Relaxed point defects in V2C (Pbcn)

Each is one defect in a periodic cell, named by the atoms that it adds and removes. Nearby atoms may have rearranged, and its site needn't be the most stable one. Unless it was free, the lattice is the bulk crystal's, which may come from another functional.

One interstitial Br atom (BrC24V48), relaxed in r2SCAN with the lattice free:
73
Lattice="8.9986 -11.5754 0.0239 13.4871 -17.3613 -5.0252 -13.4532 34.7615 -0.0421" pbc="T T T"
V 10.12 -8.033 -4.698
V 10.13 -5.155 -4.665
V 10.236 -2.243 -4.661
V 5.73 6.587 -4.692
V 5.726 9.418 -4.691
V 1.234 15.218 -4.679
V 19.096 -22.48 -4.619
V 14.629 -16.651 -4.645
V 14.668 -13.791 -4.619
V 14.703 -10.805 -4.578
V 10.114 0.719 -4.609
V 5.573 3.754 -4.611
C 15.772 -18.069 -3.756
C 13.5 -15.187 -3.767
C 11.272 -12.293 -3.78
C 9.003 -9.414 -3.776
C 11.228 -6.65 -3.849
C 9.065 -3.636 -3.777
C 4.532 2.18 -3.79
C 6.813 5.151 -3.774
C 4.577 8.06 -3.817
C 2.288 10.873 -3.8
C 6.734 -0.732 -3.682
C 0.054 13.829 -3.748
V 3.605 6.305 -3.502
V 12.326 -13.805 -2.887
V 12.432 -10.915 -2.902
V 7.88 -7.979 -2.914
V 7.934 -5.089 -2.872
V 7.845 -2.264 -2.871
V 7.957 0.71 -2.88
V 3.375 3.519 -2.912
V 3.422 9.436 -2.922
V 3.453 12.3 -2.936
V -1.048 18.106 -2.894
V -1.103 15.256 -2.838
V 5.606 -6.44 -2.152
V 5.726 2.229 -2.175
V 1.135 10.956 -2.155
V 1.225 13.873 -2.154
V -3.356 16.695 -2.154
V -3.318 19.65 -2.155
V 10.111 -12.225 -2.126
V 10.172 -9.37 -2.13
V 5.66 -3.568 -2.143
V 5.577 -0.661 -2.109
V 1.176 5.032 -2.134
V 1.17 8.037 -2.147
C 4.479 -2.182 -1.277
C 2.281 0.725 -1.282
C 4.58 3.549 -1.28
C 0.206 6.531 -1.261
Br 3.323 6.591 -1.295
C 0.062 9.431 -1.299
C -2.232 12.335 -1.295
C -2.244 18.138 -1.262
C -4.438 21.089 -1.288
C -6.679 23.944 -1.329
C 9.043 -7.953 -1.248
C 6.668 -5.052 -1.248
C 0.088 15.269 -1.249
V -1.14 10.842 -0.529
V 7.89 -9.338 -0.388
V 3.327 -3.566 -0.361
V 3.424 -0.683 -0.381
V 3.404 2.141 -0.362
V -1.072 5.121 -0.439
V -1.037 7.93 -0.442
V -1.083 13.812 -0.444
V -5.498 22.601 -0.386
V -10.045 28.326 -0.414
V -5.735 20.06 -0.15
V -5.461 16.314 -0.087
